Relaxed structures from a DFT study of MgCp2 adsorbed on fluorinated α-Al2O3(0001), with 15.3 bridging F per nm²

They can include metastable forms and reference structures, such as a clean host or a free molecule. Learned potentials proposed many of the starting structures, and made any amorphous part.

The free adsorbate (C10H10Mg), relaxed in r2SCAN+rVV10:
21
C10H10Mg
Mg 0 0 0
C -0.38 -2.173 -0.725
C -0.592 -1.306 -1.826
C -1.693 -0.468 -1.518
C -2.162 -0.818 -0.226
C -1.35 -1.871 0.264
H 0.378 -2.941 -0.658
H -0.025 -1.297 -2.745
H -2.112 0.291 -2.161
H -3 -0.371 0.287
H -1.461 -2.368 1.217
C 1.354 1.868 -0.266
C 0.381 2.175 0.72
C 0.589 1.311 1.824
C 1.69 0.47 1.522
C 2.162 0.814 0.23
H 1.468 2.361 -1.219
H -0.374 2.943 0.648
H 0.02 1.305 2.742
H 2.107 -0.288 2.169
H 3.002 0.364 -0.28

A slab (Al42C10F42H10MgO42), relaxed in r2SCAN+rVV10 with the first 28 atoms held:
147
Lattice="12.5758 0 0 -6.2879 10.891 0 0 0 27" pbc="T T F"
F 10.91 0.639 5
F 1.387 1.123 5.001
F 3.873 1.349 5.001
F 6.419 2.195 5.001
F 9.472 2.679 5
F -0.618 2.905 5
F 1.928 3.751 5
F 4.981 4.235 5
F 7.466 4.461 5
F -2.563 5.307 5
F 0.489 5.791 5
F 2.975 6.017 5
F 5.521 6.863 5
F -4.002 7.347 5
F -1.516 7.573 5
F 1.03 8.419 5.001
F 4.082 8.903 5
F 6.568 9.129 5
F -3.462 9.975 5
F -0.409 10.459 5
F 2.077 10.684 5
Al 5.391 1.038 5.824
Al 0.899 2.593 5.824
Al 8.984 4.149 5.824
Al 4.492 5.705 5.824
Al 0.001 7.261 5.824
Al -4.49 8.817 5.824
Al 3.594 10.373 5.824
Al 2.696 0.518 6.152
Al 10.78 2.075 6.152
Al 6.289 3.631 6.153
Al 1.797 5.187 6.152
Al -2.694 6.742 6.152
Al 5.39 8.298 6.152
Al 0.899 9.854 6.153
O 4.28 0.076 7.066
O 6.779 0.556 7.066
O 9.605 0.924 7.066
O -0.212 1.632 7.066
O 2.287 2.112 7.065
O 5.114 2.48 7.065
O 7.873 3.188 7.066
O 10.371 3.668 7.066
O 0.621 4.035 7.065
O 3.382 4.744 7.065
O 5.88 5.224 7.066
O 8.706 5.591 7.066
O -1.11 6.3 7.066
O 1.389 6.78 7.066
O 4.215 7.147 7.066
O 6.975 7.856 7.066
O -3.103 8.335 7.065
O -0.276 8.703 7.066
O 2.483 9.412 7.066
O 4.981 9.891 7.066
O -4.768 10.259 7.066
Al 0.001 0 7.88
Al 8.086 1.556 7.88
Al 3.594 3.112 7.879
Al -0.898 4.668 7.881
Al 7.187 6.224 7.881
Al 2.696 7.779 7.883
Al -1.796 9.335 7.882
Al 5.391 1.036 8.425
Al 0.898 2.594 8.424
Al 8.984 4.149 8.426
Al 4.493 5.705 8.425
Al 0.001 7.261 8.426
Al -4.491 8.816 8.425
Al 3.594 10.372 8.427
O 8.362 0.113 9.242
O 11.188 0.482 9.242
O 1.112 0.961 9.24
O 3.87 1.669 9.239
O 6.697 2.038 9.241
O 9.197 2.517 9.242
O -0.621 3.224 9.242
O 2.206 3.594 9.239
O 4.707 4.072 9.241
O 7.464 4.78 9.242
O -2.285 5.15 9.242
O 0.214 5.628 9.241
O 2.972 6.337 9.24
O 5.799 6.705 9.242
O 8.299 7.184 9.242
O -1.519 7.892 9.242
O 1.308 8.261 9.242
O 3.808 8.74 9.243
O 6.565 9.448 9.242
O -3.184 9.817 9.239
O -0.683 10.296 9.24
Al 2.695 0.519 10.155
Al 10.781 2.075 10.163
Al 6.289 3.63 10.16
Al 1.798 5.188 10.158
Al -2.694 6.742 10.165
Al 5.39 8.297 10.165
Al 0.899 9.852 10.163
Al 0 -0.001 10.476
Al 8.087 1.556 10.475
Al 3.594 3.11 10.474
Al -0.897 4.668 10.476
Al 7.188 6.224 10.477
Al 2.696 7.779 10.481
Al -1.796 9.334 10.478
F 7.056 0.403 11.31
F 9.601 1.243 11.311
F -0.483 1.468 11.311
F 2.563 1.958 11.31
F 5.109 2.797 11.311
F 7.598 3.023 11.312
F -1.925 3.512 11.311
F 0.619 4.351 11.309
F 3.111 4.583 11.3
F 6.158 5.068 11.312
F 8.702 5.908 11.311
F -1.383 6.136 11.31
F 1.665 6.622 11.308
F 4.212 7.463 11.31
F 6.702 7.692 11.311
F -2.827 8.181 11.309
F -0.281 9.024 11.31
F 2.21 9.249 11.31
F 5.261 9.736 11.312
F -4.771 10.579 11.31
F -2.281 10.811 11.296
H 5.427 0.707 13.264
H 4.624 4.671 13.43
H 2.828 0.087 13.622
H 2.009 4.035 13.608
C 4.926 0.582 14.212
C 4.072 4.485 14.34
C 3.557 0.256 14.4
C 2.696 4.151 14.434
Mg 3.917 2.367 15.296
C 5.526 0.702 15.491
H 6.564 0.929 15.685
C 4.595 4.561 15.656
C 3.314 0.176 15.795
C 2.37 4.021 15.808
H 5.613 4.807 15.92
H 1.395 3.786 16.209
H -3.917 10.825 16.261
C 4.531 0.451 16.469
C 3.543 4.276 16.563
H 4.677 0.456 17.539
H 3.619 4.266 17.64

A slab (Al42C10F42H10MgO42), relaxed in r2SCAN+rVV10 with the first 28 atoms held:
147
Lattice="12.5758 0 0 -6.2879 10.891 0 0 0 27" pbc="T T F"
F 10.91 0.639 5
F 1.387 1.123 5.001
F 3.873 1.349 5.001
F 6.419 2.195 5.001
F 9.472 2.679 5
F -0.618 2.905 5
F 1.928 3.751 5
F 4.981 4.235 5
F 7.466 4.461 5
F -2.563 5.307 5
F 0.489 5.791 5
F 2.975 6.017 5
F 5.521 6.863 5
F -4.002 7.347 5
F -1.516 7.573 5
F 1.03 8.419 5.001
F 4.082 8.903 5
F 6.568 9.129 5
F -3.462 9.975 5
F -0.409 10.459 5
F 2.077 10.684 5
Al 5.391 1.038 5.824
Al 0.899 2.593 5.824
Al 8.984 4.149 5.824
Al 4.492 5.705 5.824
Al 0.001 7.261 5.824
Al -4.49 8.817 5.824
Al 3.594 10.373 5.824
Al 2.696 0.519 6.153
Al 10.78 2.075 6.152
Al 6.289 3.631 6.153
Al 1.797 5.186 6.151
Al -2.694 6.742 6.152
Al 5.391 8.298 6.152
Al 0.899 9.854 6.152
O 4.28 0.076 7.066
O 6.778 0.556 7.066
O 9.605 0.924 7.066
O -0.212 1.632 7.066
O 2.287 2.112 7.065
O 5.113 2.48 7.066
O 7.873 3.188 7.066
O 10.371 3.668 7.065
O 0.622 4.035 7.065
O 3.381 4.744 7.065
O 5.88 5.224 7.066
O 8.706 5.592 7.066
O -1.11 6.3 7.065
O 1.389 6.78 7.065
O 4.215 7.147 7.065
O 6.975 7.855 7.066
O -3.103 8.336 7.066
O -0.276 8.703 7.066
O 2.483 9.412 7.066
O 4.981 9.891 7.066
O -4.768 10.259 7.066
Al 0.001 0 7.881
Al 8.085 1.556 7.882
Al 3.593 3.112 7.879
Al -0.897 4.668 7.88
Al 7.187 6.224 7.883
Al 2.696 7.78 7.879
Al -1.796 9.335 7.881
Al 5.39 1.037 8.426
Al 0.898 2.593 8.425
Al 8.984 4.149 8.426
Al 4.493 5.705 8.425
Al 0 7.261 8.425
Al -4.491 8.816 8.426
Al 3.594 10.373 8.426
O 8.361 0.112 9.242
O 11.189 0.482 9.242
O 1.113 0.961 9.242
O 3.869 1.668 9.242
O 6.697 2.038 9.241
O 9.197 2.517 9.242
O -0.622 3.224 9.239
O 2.206 3.593 9.239
O 4.705 4.072 9.241
O 7.463 4.78 9.242
O -2.286 5.151 9.242
O 0.214 5.63 9.239
O 2.972 6.336 9.241
O 5.798 6.706 9.242
O 8.298 7.185 9.243
O -1.52 7.892 9.242
O 1.307 8.261 9.242
O 3.807 8.74 9.242
O 6.565 9.448 9.242
O -3.184 9.817 9.242
O -0.685 10.296 9.242
Al 2.695 0.517 10.162
Al 10.78 2.075 10.165
Al 6.29 3.63 10.161
Al 1.797 5.186 10.155
Al -2.695 6.742 10.165
Al 5.391 8.298 10.162
Al 0.898 9.855 10.163
Al 0 0 10.477
Al 8.086 1.556 10.478
Al 3.594 3.111 10.473
Al -0.901 4.667 10.475
Al 7.187 6.223 10.481
Al 2.693 7.78 10.474
Al -1.796 9.335 10.477
F 7.056 0.401 11.311
F 9.601 1.241 11.31
F -0.482 1.47 11.31
F 2.564 1.958 11.311
F 5.107 2.794 11.308
F 7.597 3.024 11.311
F -1.927 3.512 11.309
F 0.62 4.349 11.294
F 3.106 4.579 11.309
F 6.154 5.066 11.307
F 8.703 5.909 11.31
F -1.379 6.137 11.31
F 1.667 6.622 11.311
F 4.207 7.466 11.31
F 6.698 7.691 11.312
F -2.824 8.18 11.311
F -0.282 9.022 11.311
F 2.208 9.247 11.312
F 5.259 9.736 11.31
F -4.773 10.579 11.311
F -2.282 10.805 11.31
H 4.434 5.923 13.231
H 1.068 2.888 13.294
H 0.373 5.474 13.626
H 5.139 3.395 13.816
C 0.944 3.4 14.236
C 4.515 5.5 14.22
C 0.573 4.759 14.411
C 4.882 4.165 14.528
Mg 2.707 4.492 15.28
C 4.291 6.185 15.441
C 1.104 2.823 15.522
H 4.007 7.223 15.543
H 1.373 1.797 15.726
C 0.503 5.018 15.803
C 4.885 4.027 15.94
H 0.234 5.959 16.26
H 5.137 3.131 16.489
C 0.831 3.822 16.489
C 4.519 5.275 16.504
H 0.858 3.692 17.561
H 4.441 5.497 17.558

A slab (Al42C10F42H10MgO42), relaxed in r2SCAN+rVV10 with the first 28 atoms held:
147
Lattice="12.5758 0 0 -6.2879 10.891 0 0 0 27" pbc="T T F"
F 10.91 0.639 5
F 1.387 1.123 5.001
F 3.873 1.349 5.001
F 6.419 2.195 5.001
F 9.472 2.679 5
F -0.618 2.905 5
F 1.928 3.751 5
F 4.981 4.235 5
F 7.466 4.461 5
F -2.563 5.307 5
F 0.489 5.791 5
F 2.975 6.017 5
F 5.521 6.863 5
F -4.002 7.347 5
F -1.516 7.573 5
F 1.03 8.419 5.001
F 4.082 8.903 5
F 6.568 9.129 5
F -3.462 9.975 5
F -0.409 10.459 5
F 2.077 10.684 5
Al 5.391 1.038 5.824
Al 0.899 2.593 5.824
Al 8.984 4.149 5.824
Al 4.492 5.705 5.824
Al 0.001 7.261 5.824
Al -4.49 8.817 5.824
Al 3.594 10.373 5.824
Al 2.696 0.519 6.152
Al 10.78 2.075 6.153
Al 6.289 3.631 6.152
Al 1.797 5.186 6.152
Al -2.694 6.742 6.152
Al 5.39 8.298 6.152
Al 0.899 9.854 6.152
O 4.28 0.076 7.065
O 6.779 0.556 7.066
O 9.605 0.924 7.066
O -0.211 1.632 7.066
O 2.287 2.112 7.065
O 5.114 2.48 7.064
O 7.874 3.188 7.065
O 10.372 3.668 7.066
O 0.622 4.036 7.066
O 3.381 4.744 7.064
O 5.88 5.224 7.065
O 8.707 5.592 7.065
O -1.109 6.3 7.066
O 1.389 6.78 7.065
O 4.215 7.148 7.066
O 6.975 7.856 7.065
O -3.103 8.335 7.065
O -0.276 8.703 7.066
O 2.484 9.412 7.066
O 4.982 9.891 7.066
O -4.767 10.259 7.066
Al 0.001 0 7.88
Al 8.086 1.556 7.883
Al 3.594 3.112 7.877
Al -0.897 4.668 7.882
Al 7.188 6.224 7.88
Al 2.696 7.78 7.88
Al -1.795 9.335 7.88
Al 5.392 1.036 8.424
Al 0.899 2.594 8.425
Al 8.985 4.149 8.425
Al 4.493 5.706 8.424
Al 0.001 7.261 8.425
Al -4.49 8.816 8.425
Al 3.594 10.373 8.427
O 8.362 0.113 9.243
O 11.19 0.483 9.242
O 1.114 0.961 9.241
O 3.87 1.668 9.238
O 6.699 2.038 9.239
O 9.197 2.517 9.242
O -0.62 3.224 9.242
O 2.207 3.594 9.239
O 4.706 4.073 9.237
O 7.464 4.781 9.239
O -2.285 5.15 9.242
O 0.215 5.629 9.241
O 2.972 6.336 9.241
O 5.799 6.706 9.241
O 8.299 7.184 9.241
O -1.52 7.892 9.241
O 1.308 8.261 9.242
O 3.808 8.741 9.242
O 6.566 9.448 9.242
O -3.183 9.817 9.241
O -0.684 10.296 9.241
Al 2.696 0.518 10.158
Al 10.78 2.075 10.165
Al 6.292 3.63 10.155
Al 1.798 5.187 10.159
Al -2.693 6.741 10.163
Al 5.391 8.298 10.163
Al 0.899 9.855 10.164
Al 0.002 0 10.476
Al 8.086 1.556 10.481
Al 3.595 3.112 10.469
Al -0.897 4.668 10.48
Al 7.188 6.224 10.475
Al 2.696 7.78 10.476
Al -1.795 9.333 10.475
F 7.052 0.402 11.309
F 9.602 1.241 11.31
F -0.48 1.469 11.311
F 2.57 1.956 11.307
F 5.111 2.794 11.296
F 7.598 3.028 11.307
F -1.925 3.512 11.31
F 0.623 4.352 11.306
F 3.113 4.58 11.307
F 6.156 5.067 11.308
F 8.701 5.909 11.309
F -1.381 6.138 11.309
F 1.671 6.622 11.312
F 4.21 7.465 11.311
F 6.702 7.691 11.311
F -2.826 8.181 11.309
F -0.281 9.022 11.31
F 2.21 9.248 11.311
F 5.262 9.736 11.311
F -4.771 10.58 11.311
F -2.28 10.803 11.309
H 5.004 1.214 13.321
H 1.15 2.612 13.312
H 5.843 3.757 13.614
H 2.03 5.122 13.718
C 5.15 1.733 14.256
C 1.357 3.066 14.269
C 5.595 3.072 14.41
C 1.819 4.39 14.484
Mg 3.447 2.933 15.286
C 1.188 2.451 15.536
C 4.959 1.185 15.55
H 0.834 1.445 15.71
H 4.636 0.178 15.77
C 5.678 3.348 15.799
C 1.934 4.592 15.883
H 5.997 4.281 16.241
H 2.252 5.503 16.369
C 5.286 2.182 16.503
C 1.543 3.394 16.533
H 5.251 2.071 17.576
H 1.512 3.232 17.601

A slab (Al42C10F42H10MgO42), relaxed in r2SCAN+rVV10 with the first 28 atoms held:
147
Lattice="12.5758 0 0 -6.2879 10.891 0 0 0 27" pbc="T T F"
F 10.91 0.639 5
F 1.387 1.123 5.001
F 3.873 1.349 5.001
F 6.419 2.195 5.001
F 9.472 2.679 5
F -0.618 2.905 5
F 1.928 3.751 5
F 4.981 4.235 5
F 7.466 4.461 5
F -2.563 5.307 5
F 0.489 5.791 5
F 2.975 6.017 5
F 5.521 6.863 5
F -4.002 7.347 5
F -1.516 7.573 5
F 1.03 8.419 5.001
F 4.082 8.903 5
F 6.568 9.129 5
F -3.462 9.975 5
F -0.409 10.459 5
F 2.077 10.684 5
Al 5.391 1.038 5.824
Al 0.899 2.593 5.824
Al 8.984 4.149 5.824
Al 4.492 5.705 5.824
Al 0.001 7.261 5.824
Al -4.49 8.817 5.824
Al 3.594 10.373 5.824
Al 2.696 0.519 6.152
Al 10.78 2.075 6.152
Al 6.289 3.631 6.152
Al 1.797 5.186 6.152
Al -2.694 6.742 6.152
Al 5.39 8.298 6.152
Al 0.899 9.854 6.152
O 4.28 0.076 7.065
O 6.779 0.556 7.066
O 9.605 0.924 7.066
O -0.212 1.632 7.066
O 2.287 2.112 7.065
O 5.114 2.48 7.065
O 7.873 3.188 7.065
O 10.372 3.668 7.065
O 0.622 4.036 7.065
O 3.381 4.744 7.064
O 5.88 5.224 7.065
O 8.707 5.592 7.065
O -1.11 6.3 7.066
O 1.389 6.78 7.066
O 4.215 7.148 7.066
O 6.975 7.856 7.065
O -3.103 8.335 7.065
O -0.276 8.703 7.066
O 2.483 9.412 7.066
O 4.982 9.891 7.065
O -4.767 10.259 7.066
Al 0.001 0 7.881
Al 8.086 1.556 7.882
Al 3.594 3.112 7.878
Al -0.897 4.668 7.88
Al 7.187 6.224 7.88
Al 2.696 7.78 7.881
Al -1.796 9.335 7.88
Al 5.392 1.037 8.424
Al 0.898 2.593 8.425
Al 8.984 4.149 8.425
Al 4.493 5.706 8.425
Al 0.001 7.261 8.425
Al -4.491 8.816 8.425
Al 3.594 10.373 8.426
O 8.362 0.113 9.242
O 11.189 0.483 9.241
O 1.113 0.961 9.24
O 3.869 1.668 9.237
O 6.699 2.038 9.239
O 9.198 2.517 9.242
O -0.621 3.225 9.241
O 2.205 3.594 9.241
O 4.705 4.073 9.238
O 7.463 4.781 9.24
O -2.285 5.151 9.241
O 0.215 5.629 9.242
O 2.972 6.336 9.242
O 5.799 6.706 9.241
O 8.299 7.185 9.241
O -1.519 7.892 9.241
O 1.307 8.261 9.242
O 3.807 8.74 9.242
O 6.565 9.448 9.24
O -3.183 9.817 9.24
O -0.684 10.296 9.241
Al 2.697 0.517 10.156
Al 10.781 2.075 10.165
Al 6.291 3.63 10.157
Al 1.798 5.187 10.161
Al -2.695 6.742 10.163
Al 5.391 8.298 10.163
Al 0.9 9.854 10.163
Al -0.001 0 10.476
Al 8.087 1.557 10.48
Al 3.593 3.111 10.47
Al -0.899 4.668 10.476
Al 7.186 6.223 10.476
Al 2.696 7.78 10.476
Al -1.795 9.335 10.475
F 7.053 0.402 11.31
F 9.602 1.242 11.309
F -0.479 1.471 11.307
F 2.566 1.953 11.307
F 5.109 2.791 11.295
F 7.598 3.027 11.307
F -1.925 3.513 11.31
F 0.617 4.355 11.31
F 3.108 4.575 11.313
F 6.153 5.067 11.307
F 8.701 5.91 11.309
F -1.383 6.137 11.309
F 1.669 6.623 11.311
F 4.21 7.465 11.31
F 6.701 7.691 11.31
F -2.825 8.182 11.31
F -0.282 9.023 11.311
F 2.209 9.248 11.311
F 5.261 9.736 11.31
F -4.77 10.571 11.303
F -2.281 10.804 11.31
H 1.022 2.87 13.298
H 5.4 1.392 13.383
H 4.916 4.038 13.581
H 1.549 0.261 13.694
C 5.277 1.951 14.298
C 1.135 2.383 14.255
C 5.017 3.343 14.402
C 1.408 1.006 14.463
Mg 3.197 2.215 15.307
C 1.02 3.003 15.525
C 5.363 1.425 15.612
H 0.802 4.045 15.705
C 4.943 3.673 15.779
H 5.563 0.395 15.87
C 1.46 0.777 15.861
H 4.769 4.659 16.186
H -4.647 10.717 16.341
C 1.22 2.01 16.518
C 5.157 2.488 16.527
H 1.185 2.164 17.586
H 5.174 2.411 17.604

The free adsorbate (C10H10Mg), relaxed in r2SCAN+rVV10:
21
C10H10Mg
Mg 0.002 0.001 -0.009
C -0.357 -2.105 -0.918
C -0.598 -2.189 0.477
C 0.62 -1.915 1.149
C 1.613 -1.661 0.17
C 1.01 -1.779 -1.108
H -1.083 -2.275 -1.7
H -1.541 -2.432 0.944
H 0.767 -1.913 2.219
H 2.651 -1.433 0.363
H 1.507 -1.657 -2.059
C -1.545 1.658 0.494
C -0.373 1.916 1.25
C 0.682 2.192 0.344
C 0.162 2.106 -0.973
C -1.214 1.776 -0.88
H -2.52 1.427 0.894
H -0.3 1.914 2.327
H 1.698 2.44 0.61
H 0.713 2.278 -1.886
H -1.894 1.652 -1.71
